Relaxed crystal structures

Zn3In2N4 (I4/mmm), relaxed in r2SCAN:
{"group": "I4/mmm", "cell": {"a": 3.413, "c": 22.095}, "sites": [["Zn", "2a", 0, 0, 0], ["Zn", "4d", 0, 0.5, 0.25], ["In", "4e", 0, 0, 0.392], ["N", "4e", 0, 0, 0.0832], ["N", "4e", 0, 0, 0.2983]]}

Zn3In2N4 (P63/mmc), relaxed in r2SCAN:
{"group": "P6_3/mmc", "cell": {"a": 3.48, "c": 23.154}, "sites": [["Zn", "4f", "1/3", "2/3", 0.0381], ["Zn", "2c", "1/3", "2/3", 0.25], ["In", "4e", 0, 0, 0.1503], ["N", "2a", 0, 0, 0], ["N", "4f", "1/3", "2/3", 0.124], ["N", "2b", 0, 0, 0.25]]}

Zn3In2N4 (C2221), relaxed in r2SCAN:
{"group": "C222_1", "cell": {"a": 8.958, "b": 7.797, "c": 6.944}, "sites": [["In", "4b", 0, 0.3476, 0.25], ["In", "4a", 0.1556, 0, 0], ["Zn", "4a", 0.8343, 0, 0], ["Zn", "8c", 0.3612, 0.2197, 0.2465], ["N", "8c", 0.9942, 0.2082, -0.0207], ["N", "8c", 0.2157, 0.4818, 0.2423]]}

Zn3In2N4 (R-3m), relaxed in r2SCAN:
{"group": "R-3m", "cell": {"a": 3.492, "c": 36.405}, "sites": [["Zn", "3a", 0, 0, 0], ["Zn", "6c", 0, 0, 0.1407], ["In", "6c", 0, 0, 0.2602], ["N", "6c", 0, 0, 0.05], ["N", "6c", 0, 0, 0.2023]]}

Zn3In2N4 (P3m1), relaxed in r2SCAN:
{"group": "P3m1", "cell": {"a": 3.506, "c": 95.771}, "sites": [["N", "1a", 0, 0, 0], ["N", "1b", "1/3", "2/3", 0.0304], ["N", "1a", 0, 0, 0.0608], ["N", "1b", "1/3", "2/3", 0.0911], ["N", "1a", 0, 0, 0.1213], ["N", "1b", "1/3", "2/3", 0.1515], ["N", "1a", 0, 0, 0.1817], ["N", "1b", "1/3", "2/3", 0.2119], ["N", "1a", 0, 0, 0.2421], ["N", "1b", "1/3", "2/3", 0.2723], ["N", "1a", 0, 0, 0.3025], ["N", "1b", "1/3", "2/3", 0.3327], ["N", "1a", 0, 0, 0.3629], ["N", "1b", "1/3", "2/3", 0.393], ["N", "1a", 0, 0, 0.4232], ["N", "1b", "1/3", "2/3", 0.4534], ["In", "1b", "1/3", "2/3", 0.0082], ["In", "1a", 0, 0, 0.0384], ["In", "1b", "1/3", "2/3", 0.0687], ["In", "1a", 0, 0, 0.0989], ["In", "1b", "1/3", "2/3", 0.1291], ["In", "1a", 0, 0, 0.1592], ["In", "1b", "1/3", "2/3", 0.1894], ["In", "1a", 0, 0, 0.2196], ["In", "1b", "1/3", "2/3", 0.2498], ["In", "1a", 0, 0, 0.28], ["In", "1b", "1/3", "2/3", 0.3101], ["In", "1a", 0, 0, 0.3403], ["In", "1b", "1/3", "2/3", 0.3705], ["In", "1a", 0, 0, 0.4007], ["In", "1b", "1/3", "2/3", 0.4308], ["In", "1a", 0, 0, 0.4611], ["N", "1a", 0, 0, 0.4839], ["Zn", "1b", "1/3", "2/3", 0.4866], ["Zn", "1a", 0, 0, 0.5066], ["N", "1b", "1/3", "2/3", 0.5104], ["Zn", "1b", "1/3", "2/3", 0.5294], ["N", "1b", "1/3", "2/3", 0.5486], ["Zn", "1c", "2/3", "1/3", 0.5514], ["Zn", "1b", "1/3", "2/3", 0.5716], ["N", "1c", "2/3", "1/3", 0.5748], ["Zn", "1c", "2/3", "1/3", 0.5939], ["N", "1c", "2/3", "1/3", 0.613], ["Zn", "1a", 0, 0, 0.6159], ["Zn", "1c", "2/3", "1/3", 0.6362], ["N", "1a", 0, 0, 0.6393], ["Zn", "1a", 0, 0, 0.6583], ["N", "1a", 0, 0, 0.6775], ["Zn", "1b", "1/3", "2/3", 0.6804], ["Zn", "1a", 0, 0, 0.7006], ["N", "1b", "1/3", "2/3", 0.7038], ["Zn", "1b", "1/3", "2/3", 0.7228], ["N", "1b", "1/3", "2/3", 0.742], ["Zn", "1c", "2/3", "1/3", 0.7449], ["Zn", "1b", "1/3", "2/3", 0.7651], ["N", "1c", "2/3", "1/3", 0.7682], ["Zn", "1c", "2/3", "1/3", 0.7873], ["N", "1c", "2/3", "1/3", 0.8064], ["Zn", "1a", 0, 0, 0.8093], ["Zn", "1c", "2/3", "1/3", 0.8296], ["N", "1a", 0, 0, 0.8327], ["Zn", "1a", 0, 0, 0.8518], ["N", "1a", 0, 0, 0.8709], ["Zn", "1b", "1/3", "2/3", 0.8738], ["Zn", "1a", 0, 0, 0.894], ["N", "1b", "1/3", "2/3", 0.8972], ["Zn", "1b", "1/3", "2/3", 0.9163], ["N", "1b", "1/3", "2/3", 0.9355], ["Zn", "1a", 0, 0, 0.9382], ["Zn", "1b", "1/3", "2/3", 0.9585], ["N", "1a", 0, 0, 0.9618], ["Zn", "1a", 0, 0, 0.9808]]}

Zn3In2N4 (R-3m), relaxed in r2SCAN:
{"group": "R-3m", "cell": {"a": 6.993, "c": 36.475}, "sites": [["Zn", "3a", 0, 0, 0], ["Zn", "9e", 0.5, 0, 0], ["In", "6c", 0, 0, 0.1418], ["Zn", "18h", 0.4986, 0.5014, 0.1355], ["Zn", "6c", 0, 0, 0.262], ["In", "18h", 0.4977, 0.5023, 0.2639], ["N", "6c", 0, 0, 0.0498], ["N", "18h", 0.5069, 0.4931, 0.0501], ["N", "6c", 0, 0, 0.2041], ["N", "18h", 0.4945, 0.5055, 0.2051]]}

Zn3In2N4 (I-4), relaxed in r2SCAN:
{"group": "I-4", "cell": {"a": 4.921, "c": 10.634}, "sites": [["Zn", "2a", 0, 0, 0], ["In", "2b", 0, 0, 0.5], ["In", "2c", 0, 0.5, 0.25], ["Zn", "4f", 0.5, 0, 0.1363], ["N", "8g", 0.2268, 0.2551, 0.114]]}

Zn3In2N4 (R3m), relaxed in r2SCAN:
{"group": "R3m", "cell": {"a": 3.499, "c": 36.145}, "sites": [["N", "3a", 0, 0, 0], ["In", "3a", 0, 0, 0.6882], ["N", "3a", 0, 0, 0.747], ["In", "3a", 0, 0, 0.1023], ["N", "3a", 0, 0, 0.1616], ["Zn", "3a", 0, 0, 0.8357], ["Zn", "3a", 0, 0, 0.2221], ["N", "3a", 0, 0, 0.8989], ["Zn", "3a", 0, 0, 0.9489]]}

Zn3In2N4 (R-3m), relaxed in r2SCAN:
{"group": "R-3m", "cell": {"a": 3.494, "c": 72.54}, "sites": [["Zn", "3a", 0, 0, 0], ["Zn", "3b", 0, 0, 0.5], ["Zn", "6c", 0, 0, 0.444], ["Zn", "6c", 0, 0, 0.1371], ["In", "6c", 0, 0, 0.3699], ["In", "6c", 0, 0, 0.0769], ["N", "6c", 0, 0, 0.0252], ["N", "6c", 0, 0, 0.3988], ["N", "6c", 0, 0, 0.1062], ["N", "6c", 0, 0, 0.4748]]}

Zn3In2N4 (P63/mmc), relaxed in r2SCAN+rVV10:
{"group": "P6_3/mmc", "cell": {"a": 3.472, "c": 23.056}, "sites": [["Zn", "4f", "1/3", "2/3", 0.038], ["Zn", "2c", "1/3", "2/3", 0.25], ["In", "4e", 0, 0, 0.1503], ["N", "2a", 0, 0, 0], ["N", "4f", "1/3", "2/3", 0.124], ["N", "2b", 0, 0, 0.25]]}

Zn3In2N4 (P42/nmc), relaxed in r2SCAN:
{"group": "P4_2/nmc", "origin": 2, "cell": {"a": 6.993, "c": 19.768}, "sites": [["Zn", "8g", 0.25, 0.0008, 0.0378], ["Zn", "8g", 0.25, 0.0409, 0.4269], ["Zn", "8g", 0.25, 0.5418, 0.5719], ["In", "8g", 0.25, 0.0019, 0.188], ["In", "8g", 0.25, 0.5019, 0.8162], ["N", "2a", 0.75, 0.25, 0.75], ["N", "2b", 0.75, 0.25, 0.25], ["N", "4c", 0.75, 0.25, 0.0015], ["N", "4d", 0.25, 0.25, 0.2532], ["N", "4d", 0.25, 0.25, 0.4972], ["N", "16h", 0.0013, 0.0076, 0.6191]]}

Zn3In2N4 (P42/nmc), relaxed in r2SCAN:
{"group": "P4_2/nmc", "origin": 2, "cell": {"a": 6.794, "c": 20.93}, "sites": [["Zn", "8g", 0.25, -0.0002, 0.0662], ["Zn", "8g", 0.25, 0.0611, 0.4406], ["Zn", "8g", 0.25, 0.5607, 0.5593], ["In", "8g", 0.25, -0.0007, 0.6873], ["In", "8g", 0.25, 0.0007, 0.3124], ["N", "2a", 0.75, 0.25, 0.75], ["N", "2b", 0.75, 0.25, 0.25], ["N", "4c", 0.75, 0.25, -0.0123], ["N", "4d", 0.25, 0.25, 0.2495], ["N", "4d", 0.25, 0.25, 0.5124], ["N", "16h", -0.0003, -0.001, 0.6189]]}
